Relaxed structures: I4/mcm Hf2Ge(112) on Fm-3m Be2C(111)

1 cell of Hf2Ge(112) on 6 of Be2C(111), with [11-1] along [1-21]; the film is strained by −0.8% and −1.3% in the plane and +0.7% along its normal. The learned potential PET-MAD placed the film on the substrate, for up to three pairs of terminations. DFT then relaxed up to 6 Å on each side of the interface, with the rest of the substrate held and the rest of the film rigid, and the same atoms of each slab alone.

The interface (96 Be, 48 C, 12 Ge and 24 Hf atoms), relaxed in r2SCAN+rVV10:
180
Lattice="0 5.2971 0 -9.1749 0 0 0 0 46.08" pbc="T T F"
Be -7.645 0.885 6.711
Be -4.587 0.885 6.711
Be -1.529 0.885 6.711
Be -6.116 3.534 6.711
Be -3.058 3.534 6.711
Be 0 3.534 6.711
C -9.173 1.767 7.184
C -6.115 1.767 7.184
C -3.057 1.767 7.184
C -7.644 4.415 7.184
C -4.586 4.415 7.184
C -1.528 4.415 7.184
Be -9.174 0.002 7.805
Be -6.115 0.002 7.805
Be -3.057 0.002 7.805
Be -7.645 2.65 7.805
Be -4.586 2.65 7.805
Be -1.528 2.65 7.805
Be -9.174 1.767 9.06
Be -6.115 1.767 9.06
Be -3.057 1.767 9.06
Be -7.644 4.415 9.06
Be -4.586 4.415 9.06
Be -1.528 4.415 9.06
C -6.116 0.001 9.697
C -3.058 0.001 9.697
C 0 0.001 9.697
C -7.646 2.649 9.697
C -4.587 2.649 9.697
C -1.529 2.649 9.697
Be -7.645 0.883 10.306
Be -4.587 0.883 10.306
Be -1.529 0.883 10.306
Be -6.116 3.532 10.306
Be -3.058 3.532 10.306
Be 0 3.532 10.306
Be -6.117 0 11.548
Be -3.058 0 11.548
Be 0 0 11.548
Be -7.646 2.649 11.548
Be -4.587 2.649 11.548
Be -1.529 2.649 11.548
C -7.646 0.883 12.172
C -4.587 0.883 12.172
C -1.529 0.883 12.172
C -6.117 3.531 12.172
C -3.058 3.531 12.172
C 0 3.531 12.172
Be -6.117 1.766 12.796
Be -3.058 1.766 12.796
Be 0 1.766 12.796
Be -7.646 4.414 12.796
Be -4.587 4.414 12.796
Be -1.529 4.414 12.796
Be -7.646 0.883 14.045
Be -4.587 0.883 14.045
Be -1.529 0.883 14.045
Be -6.117 3.531 14.045
Be -3.058 3.531 14.045
Be 0 3.531 14.045
C -6.117 1.766 14.669
C -3.058 1.766 14.669
C 0 1.766 14.669
C -7.646 4.414 14.669
C -4.587 4.414 14.669
C -1.529 4.414 14.669
Be -6.117 0 15.293
Be -3.058 0 15.293
Be 0 0 15.293
Be -7.646 2.649 15.293
Be -4.587 2.649 15.293
Be -1.529 2.649 15.293
Be -6.117 1.766 16.542
Be -3.058 1.766 16.542
Be 0 1.766 16.542
Be -7.646 4.414 16.542
Be -4.587 4.414 16.542
Be -1.529 4.414 16.542
C -6.117 0 17.166
C -3.058 0 17.166
C 0 0 17.166
C -7.646 2.649 17.166
C -4.587 2.649 17.166
C -1.529 2.649 17.166
Be -7.646 0.883 17.79
Be -4.587 0.883 17.79
Be -1.529 0.883 17.79
Be -6.117 3.531 17.79
Be -3.058 3.531 17.79
Be 0 3.531 17.79
Be -6.117 0 19.039
Be -3.058 0 19.039
Be 0 0 19.039
Be -7.646 2.649 19.039
Be -4.587 2.649 19.039
Be -1.529 2.649 19.039
C -7.646 0.883 19.663
C -4.587 0.883 19.663
C -1.529 0.883 19.663
C -6.117 3.531 19.663
C -3.058 3.531 19.663
C 0 3.531 19.663
Be -6.117 1.766 20.288
Be -3.058 1.766 20.288
Be 0 1.766 20.288
Be -7.646 4.414 20.288
Be -4.587 4.414 20.288
Be -1.529 4.414 20.288
Be -7.649 0.88 21.527
Be -4.585 0.88 21.527
Be -1.529 0.885 21.532
Be -6.117 3.529 21.537
Be -3.058 3.534 21.54
Be -0.001 3.534 21.54
C -6.117 1.756 22.128
C -9.171 1.76 22.153
C -3.062 1.76 22.153
C -7.648 4.414 22.175
C -4.585 4.414 22.175
C -1.529 4.431 22.163
Be -6.117 0.013 22.772
Be -3.048 0.004 22.785
Be -0.01 0.004 22.786
Be -7.634 2.628 22.764
Be -4.6 2.628 22.764
Be -1.529 2.676 22.773
Be -6.117 1.797 24.016
Be -3.017 1.799 24.025
Be -0.042 1.799 24.025
Be -7.663 4.369 24.066
Be -4.57 4.369 24.066
Be -1.529 4.417 24.118
C -7.619 2.626 24.627
C -4.614 2.626 24.627
C -1.529 2.664 24.588
C -6.117 0.038 24.705
C -3.044 5.295 24.769
C -0.015 5.295 24.769
Be -7.719 0.858 25.093
Be -4.514 0.858 25.094
Be -1.53 0.978 25.289
Be -3.023 3.468 25.308
Be -0.035 3.467 25.308
Be -6.117 3.63 25.264
Hf -6.117 1.686 26.776
Hf -3.037 0.207 27.364
Hf -0.022 0.206 27.363
Ge -8.437 2.892 27.441
Ge -3.797 2.893 27.44
Hf -6.117 4.369 28.141
Hf -1.53 2.754 28.96
Hf -7.561 1.547 29.73
Hf -4.674 1.547 29.729
Ge -8.421 4.183 29.704
Ge -3.814 4.183 29.705
Hf -1.53 0.306 30.427
Hf -6.118 4.092 31.322
Ge -8.409 0.197 32.026
Ge -3.827 0.198 32.023
Hf -0.101 2.847 32.023
Hf -2.959 2.85 32.028
Hf -6.118 1.603 32.745
Hf -1.533 0.068 33.613
Ge -8.414 1.482 34.328
Ge -3.821 1.48 34.331
Hf -7.547 4.133 34.333
Hf -4.689 4.13 34.329
Hf -1.532 2.882 35.002
Hf -6.118 1.346 35.968
Hf -2.961 0.122 36.633
Hf -0.098 0.125 36.635
Ge -8.389 2.796 36.608
Ge -3.847 2.793 36.609
Hf -6.118 4.155 37.531
Hf -1.53 2.583 38.097
Hf -7.674 1.347 38.842
Hf -4.559 1.345 38.845
Ge -8.398 4.015 39.097
Ge -3.832 4.016 39.093
Hf -1.528 0.016 39.433

The strained slab of I4/mcm Hf2Ge(112) alone (12 Ge and 24 Hf atoms), relaxed in r2SCAN+rVV10:
36
Lattice="0 5.2971 0 -9.1749 0 0 0 0 25.6" pbc="T T F"
Hf -6.117 1.509 6.588
Ge -8.434 2.85 6.769
Ge -3.8 2.851 6.768
Hf -9.158 0.207 7.133
Hf -3.076 0.207 7.134
Hf -6.117 4.233 7.825
Hf -1.53 2.793 8.433
Hf -7.556 1.504 9.325
Hf -4.679 1.504 9.324
Ge -8.422 4.136 9.372
Ge -3.812 4.136 9.372
Hf -1.53 0.305 9.994
Hf -6.118 4.056 10.96
Ge -8.409 0.161 11.646
Ge -3.827 0.163 11.644
Hf -2.959 2.815 11.649
Hf -0.101 2.812 11.644
Hf -6.117 1.568 12.366
Hf -1.533 0.032 13.234
Ge -8.414 1.446 13.949
Hf -4.689 4.095 13.95
Ge -3.821 1.444 13.952
Hf -7.546 4.098 13.954
Hf -1.532 2.846 14.623
Hf -6.118 1.311 15.588
Ge -8.389 2.76 16.229
Ge -3.847 2.758 16.23
Hf -2.96 0.086 16.254
Hf -0.098 0.09 16.256
Hf -6.117 4.119 17.152
Hf -1.53 2.547 17.718
Hf -7.674 1.312 18.463
Hf -4.559 1.309 18.465
Ge -8.398 3.98 18.718
Ge -3.832 3.98 18.714
Hf -1.527 5.277 19.054

The interface (96 Be, 48 C, 12 Ge and 24 Hf atoms), relaxed in r2SCAN+rVV10:
180
Lattice="0 5.2971 0 -9.1749 0 0 0 0 48" pbc="T T F"
Be -7.645 0.885 7.395
Be -4.587 0.885 7.395
Be -1.529 0.885 7.395
Be -6.116 3.534 7.395
Be -3.058 3.534 7.395
Be 0 3.534 7.395
C -9.173 1.767 7.868
C -6.115 1.767 7.868
C -3.057 1.767 7.868
C -7.644 4.415 7.868
C -4.586 4.415 7.868
C -1.528 4.415 7.868
Be -9.174 0.002 8.489
Be -6.115 0.002 8.489
Be -3.057 0.002 8.489
Be -7.645 2.65 8.489
Be -4.586 2.65 8.489
Be -1.528 2.65 8.489
Be -9.174 1.767 9.744
Be -6.115 1.767 9.744
Be -3.057 1.767 9.744
Be -7.644 4.415 9.744
Be -4.586 4.415 9.744
Be -1.528 4.415 9.744
C -6.116 0.001 10.381
C -3.058 0.001 10.381
C 0 0.001 10.381
C -7.646 2.649 10.381
C -4.587 2.649 10.381
C -1.529 2.649 10.381
Be -7.645 0.883 10.99
Be -4.587 0.883 10.99
Be -1.529 0.883 10.99
Be -6.116 3.532 10.99
Be -3.058 3.532 10.99
Be 0 3.532 10.99
Be -6.117 0 12.232
Be -3.058 0 12.232
Be 0 0 12.232
Be -7.646 2.649 12.232
Be -4.587 2.649 12.232
Be -1.529 2.649 12.232
C -7.646 0.883 12.856
C -4.587 0.883 12.856
C -1.529 0.883 12.856
C -6.117 3.531 12.856
C -3.058 3.531 12.856
C 0 3.531 12.856
Be -6.117 1.766 13.48
Be -3.058 1.766 13.48
Be 0 1.766 13.48
Be -7.646 4.414 13.48
Be -4.587 4.414 13.48
Be -1.529 4.414 13.48
Be -7.646 0.883 14.729
Be -4.587 0.883 14.729
Be -1.529 0.883 14.729
Be -6.117 3.531 14.729
Be -3.058 3.531 14.729
Be 0 3.531 14.729
C -6.117 1.766 15.353
C -3.058 1.766 15.353
C 0 1.766 15.353
C -7.646 4.414 15.353
C -4.587 4.414 15.353
C -1.529 4.414 15.353
Be -6.117 0 15.977
Be -3.058 0 15.977
Be 0 0 15.977
Be -7.646 2.649 15.977
Be -4.587 2.649 15.977
Be -1.529 2.649 15.977
Be -6.117 1.766 17.226
Be -3.058 1.766 17.226
Be 0 1.766 17.226
Be -7.646 4.414 17.226
Be -4.587 4.414 17.226
Be -1.529 4.414 17.226
C -6.117 0 17.85
C -3.058 0 17.85
C 0 0 17.85
C -7.646 2.649 17.85
C -4.587 2.649 17.85
C -1.529 2.649 17.85
Be -7.646 0.883 18.474
Be -4.587 0.883 18.474
Be -1.529 0.883 18.474
Be -6.117 3.531 18.474
Be -3.058 3.531 18.474
Be 0 3.531 18.474
Be -6.117 0 19.723
Be -3.058 0 19.723
Be 0 0 19.723
Be -7.646 2.649 19.723
Be -4.587 2.649 19.723
Be -1.529 2.649 19.723
C -7.646 0.883 20.347
C -4.587 0.883 20.347
C -1.529 0.883 20.347
C -6.117 3.531 20.347
C -3.058 3.531 20.347
C 0 3.531 20.347
Be -6.117 1.766 20.971
Be -3.058 1.766 20.971
Be 0 1.766 20.971
Be -7.646 4.414 20.971
Be -4.587 4.414 20.971
Be -1.529 4.414 20.971
Be -7.647 0.888 22.219
Be -4.586 0.888 22.219
Be -1.529 0.889 22.227
Be -9.174 3.531 22.216
Be -6.117 3.524 22.209
Be -3.059 3.531 22.216
C -6.117 1.781 22.838
C -7.656 4.403 22.824
C -4.577 4.403 22.824
C -1.529 4.411 22.847
C -3.056 1.774 22.858
C -0.003 1.774 22.858
Be -6.117 0.007 23.423
Be -3.059 0.009 23.444
Be 0 0.009 23.444
Be -7.649 2.639 23.469
Be -4.585 2.639 23.469
Be -1.529 2.653 23.47
Be -7.621 4.408 24.682
Be -4.612 4.408 24.682
Be -1.53 4.417 24.742
Be -9.162 1.776 24.793
Be -6.117 1.788 24.755
Be -3.072 1.776 24.793
C -6.117 5.288 25.191
C -3.056 0.022 25.299
C -0.003 0.022 25.299
C -7.644 2.64 25.446
C -4.589 2.64 25.446
C -1.53 2.666 25.45
Be -7.556 0.789 25.88
Be -4.677 0.789 25.881
Be -1.53 0.892 25.921
Be -3.051 3.579 25.961
Be -0.008 3.578 25.96
Be -6.117 3.68 26.015
Ge -8.687 5.163 27.722
Ge -3.549 5.163 27.724
Hf -7.604 2.498 27.867
Hf -4.631 2.497 27.867
Hf -1.53 3.374 28.438
Hf -6.118 5.134 28.951
Hf -2.958 1.151 30.127
Hf -0.104 1.15 30.125
Ge -8.398 3.832 30.08
Ge -3.838 3.833 30.079
Hf -6.118 2.322 30.735
Hf -1.531 3.912 31.649
Ge -8.398 2.504 32.38
Ge -3.839 2.504 32.382
Hf -7.55 5.143 32.394
Hf -4.687 5.143 32.394
Hf -1.53 1.091 33.103
Hf -6.12 2.626 33.971
Ge -8.409 1.214 34.689
Ge -3.827 1.213 34.686
Hf -2.959 3.858 34.691
Hf -0.101 3.861 34.687
Hf -6.119 5.106 35.368
Hf -1.531 1.351 36.266
Hf -7.548 2.582 37.018
Hf -4.685 2.579 37.02
Ge -8.436 5.216 36.97
Ge -3.801 5.214 36.969
Hf -1.531 3.818 37.773
Hf -6.117 0.048 38.451
Hf -2.979 1.338 39.231
Hf -0.083 1.341 39.229
Ge -8.348 3.98 39.515
Ge -3.888 3.977 39.515
Hf -6.118 2.546 39.814
Hf -1.532 3.937 40.695

The strained slab of I4/mcm Hf2Ge(112) alone (12 Ge and 24 Hf atoms), relaxed in r2SCAN+rVV10:
36
Lattice="0 5.2971 0 -9.1749 0 0 0 0 26.88" pbc="T T F"
Ge -8.459 5.039 6.92
Ge -3.777 5.04 6.92
Hf -7.601 2.397 7.134
Hf -4.636 2.397 7.134
Hf -1.531 3.645 7.784
Hf -6.118 5.202 8.483
Hf -2.97 1.182 9.33
Hf -0.092 1.182 9.329
Ge -8.403 3.858 9.297
Ge -3.834 3.858 9.297
Hf -6.118 2.411 9.98
Hf -1.531 3.944 10.866
Ge -8.407 2.531 11.618
Ge -3.83 2.531 11.619
Hf -7.547 5.174 11.615
Hf -4.691 5.174 11.615
Hf -1.53 1.121 12.342
Hf -6.12 2.657 13.21
Ge -8.409 1.245 13.928
Ge -3.827 1.243 13.925
Hf -2.959 3.889 13.93
Hf -0.101 3.892 13.926
Hf -6.119 5.136 14.607
Hf -1.532 1.382 15.505
Ge -8.436 5.247 16.209
Ge -3.801 5.245 16.208
Hf -7.548 2.613 16.256
Hf -4.686 2.609 16.258
Hf -1.532 3.848 17.012
Hf -6.117 0.079 17.69
Hf -2.98 1.369 18.47
Hf -0.084 1.372 18.467
Ge -8.348 4.011 18.753
Ge -3.888 4.008 18.754
Hf -6.119 2.576 19.053
Hf -1.533 3.967 19.933

The interface (96 Be, 48 C, 12 Ge and 24 Hf atoms), relaxed in r2SCAN+rVV10:
180
Lattice="0 5.2971 0 -9.1749 0 0 0 0 46.08" pbc="T T F"
Be -7.645 0.885 6.658
Be -4.587 0.885 6.658
Be -1.529 0.885 6.658
Be -6.116 3.534 6.658
Be -3.058 3.534 6.658
Be 0 3.534 6.658
C -9.173 1.767 7.131
C -6.115 1.767 7.131
C -3.057 1.767 7.131
C -7.644 4.415 7.131
C -4.586 4.415 7.131
C -1.528 4.415 7.131
Be -9.174 0.002 7.752
Be -6.115 0.002 7.752
Be -3.057 0.002 7.752
Be -7.645 2.65 7.752
Be -4.586 2.65 7.752
Be -1.528 2.65 7.752
Be -9.174 1.767 9.007
Be -6.115 1.767 9.007
Be -3.057 1.767 9.007
Be -7.644 4.415 9.007
Be -4.586 4.415 9.007
Be -1.528 4.415 9.007
C -6.116 0.001 9.644
C -3.058 0.001 9.644
C 0 0.001 9.644
C -7.646 2.649 9.644
C -4.587 2.649 9.644
C -1.529 2.649 9.644
Be -7.645 0.883 10.253
Be -4.587 0.883 10.253
Be -1.529 0.883 10.253
Be -6.116 3.532 10.253
Be -3.058 3.532 10.253
Be 0 3.532 10.253
Be -6.117 0 11.495
Be -3.058 0 11.495
Be 0 0 11.495
Be -7.646 2.649 11.495
Be -4.587 2.649 11.495
Be -1.529 2.649 11.495
C -7.646 0.883 12.119
C -4.587 0.883 12.119
C -1.529 0.883 12.119
C -6.117 3.531 12.119
C -3.058 3.531 12.119
C 0 3.531 12.119
Be -6.117 1.766 12.743
Be -3.058 1.766 12.743
Be 0 1.766 12.743
Be -7.646 4.414 12.743
Be -4.587 4.414 12.743
Be -1.529 4.414 12.743
Be -7.646 0.883 13.992
Be -4.587 0.883 13.992
Be -1.529 0.883 13.992
Be -6.117 3.531 13.992
Be -3.058 3.531 13.992
Be 0 3.531 13.992
C -6.117 1.766 14.616
C -3.058 1.766 14.616
C 0 1.766 14.616
C -7.646 4.414 14.616
C -4.587 4.414 14.616
C -1.529 4.414 14.616
Be -6.117 0 15.24
Be -3.058 0 15.24
Be 0 0 15.24
Be -7.646 2.649 15.24
Be -4.587 2.649 15.24
Be -1.529 2.649 15.24
Be -6.117 1.766 16.489
Be -3.058 1.766 16.489
Be 0 1.766 16.489
Be -7.646 4.414 16.489
Be -4.587 4.414 16.489
Be -1.529 4.414 16.489
C -6.117 0 17.113
C -3.058 0 17.113
C 0 0 17.113
C -7.646 2.649 17.113
C -4.587 2.649 17.113
C -1.529 2.649 17.113
Be -7.646 0.883 17.738
Be -4.587 0.883 17.738
Be -1.529 0.883 17.738
Be -6.117 3.531 17.738
Be -3.058 3.531 17.738
Be 0 3.531 17.738
Be -6.117 0 18.986
Be -3.058 0 18.986
Be 0 0 18.986
Be -7.646 2.649 18.986
Be -4.587 2.649 18.986
Be -1.529 2.649 18.986
C -7.646 0.883 19.61
C -4.587 0.883 19.61
C -1.529 0.883 19.61
C -6.117 3.531 19.61
C -3.058 3.531 19.61
C 0 3.531 19.61
Be -6.117 1.766 20.235
Be -3.058 1.766 20.235
Be 0 1.766 20.235
Be -7.646 4.414 20.235
Be -4.587 4.414 20.235
Be -1.529 4.414 20.235
Be -7.646 0.882 21.484
Be -4.587 0.877 21.486
Be -1.529 0.883 21.484
Be -6.121 3.531 21.477
Be -3.054 3.531 21.477
Be 0 3.535 21.477
C -6.103 1.773 22.124
C -3.072 1.773 22.124
C 0 1.773 22.085
C -7.652 4.412 22.096
C -4.587 4.394 22.096
C -1.523 4.412 22.096
Be 0 0.037 22.721
Be -7.649 2.637 22.733
Be -1.526 2.637 22.733
Be -4.587 2.655 22.692
Be -6.113 5.287 22.714
Be -3.062 5.288 22.714
Be -6.057 1.744 24.048
Be -3.118 1.744 24.048
Be 0 1.83 23.99
Be -7.655 4.388 23.958
Be -4.588 4.421 24.001
Be -1.52 4.389 23.958
C -6.098 5.258 24.531
C -3.077 5.258 24.531
C 0 0.074 24.591
C -7.657 2.643 24.638
C -1.518 2.644 24.638
C -4.587 2.632 24.864
Be -7.491 0.79 25.113
Be -1.685 0.791 25.116
Be -6.176 3.568 25.197
Be -2.999 3.569 25.196
Be -4.587 0.725 25.357
Be 0 3.793 25.375
Hf -9.174 1.661 26.572
Hf -4.586 2.733 27.31
Ge -6.831 1.342 27.763
Ge -2.34 1.341 27.763
Hf -7.695 3.992 27.948
Hf -1.476 3.991 27.949
Hf -4.586 5.261 28.717
Hf -9.173 1.448 29.555
Ge -6.888 0.046 30.238
Ge -2.283 0.046 30.239
Hf -6.011 2.689 30.232
Hf -3.161 2.688 30.232
Hf -9.173 3.939 30.974
Hf -4.586 0.152 31.834
Hf -7.744 1.396 32.549
Ge -2.295 4.045 32.548
Hf -1.427 1.393 32.553
Ge -6.877 4.046 32.551
Hf -4.586 2.639 33.27
Hf -0.001 4.175 34.138
Hf -6.01 0.122 34.837
Hf -3.162 0.12 34.837
Ge -6.877 2.766 34.841
Ge -2.296 2.766 34.843
Hf 0.001 1.351 35.578
Hf -4.587 2.898 36.469
Hf -7.738 4.123 37.127
Hf -1.431 4.124 37.13
Ge -6.861 1.458 37.152
Ge -2.313 1.458 37.154
Hf -4.588 0.092 38.01
Hf -9.174 1.534 38.676
Hf -6.077 2.95 39.323
Hf -3.1 2.948 39.326
Ge -6.897 0.286 39.529
Ge -2.273 0.283 39.53

The strained slab of I4/mcm Hf2Ge(112) alone (12 Ge and 24 Hf atoms), relaxed in r2SCAN+rVV10:
36
Lattice="0 5.2971 0 -9.1749 0 0 0 0 26.88" pbc="T T F"
Hf -9.171 1.27 6.929
Hf -4.584 2.826 7.847
Ge -6.801 1.393 8.038
Ge -2.366 1.393 8.038
Hf -7.741 4.012 8.4
Hf -1.426 4.012 8.401
Hf -4.584 0.036 9.184
Hf -9.171 1.487 9.847
Hf -6.022 2.719 10.593
Hf -3.145 2.718 10.592
Ge -6.904 0.085 10.659
Ge -2.264 0.085 10.66
Hf -9.171 3.943 11.364
Hf -4.584 0.179 12.253
Hf -7.742 1.423 12.952
Hf -1.425 1.42 12.957
Ge -6.875 4.074 12.954
Ge -2.293 4.072 12.952
Hf -4.584 2.667 13.674
Hf -9.174 4.202 14.542
Hf -6.008 0.149 15.24
Hf -3.16 0.147 15.24
Ge -6.875 2.793 15.245
Ge -2.294 2.793 15.247
Hf -9.172 1.378 15.981
Hf -4.585 2.925 16.873
Hf -7.737 4.151 17.531
Hf -1.429 4.152 17.534
Ge -6.859 1.485 17.556
Ge -2.311 1.485 17.557
Hf -4.586 0.119 18.414
Hf -9.172 1.561 19.079
Hf -6.075 2.977 19.726
Hf -3.098 2.975 19.729
Ge -6.895 0.314 19.933
Ge -2.271 0.31 19.934
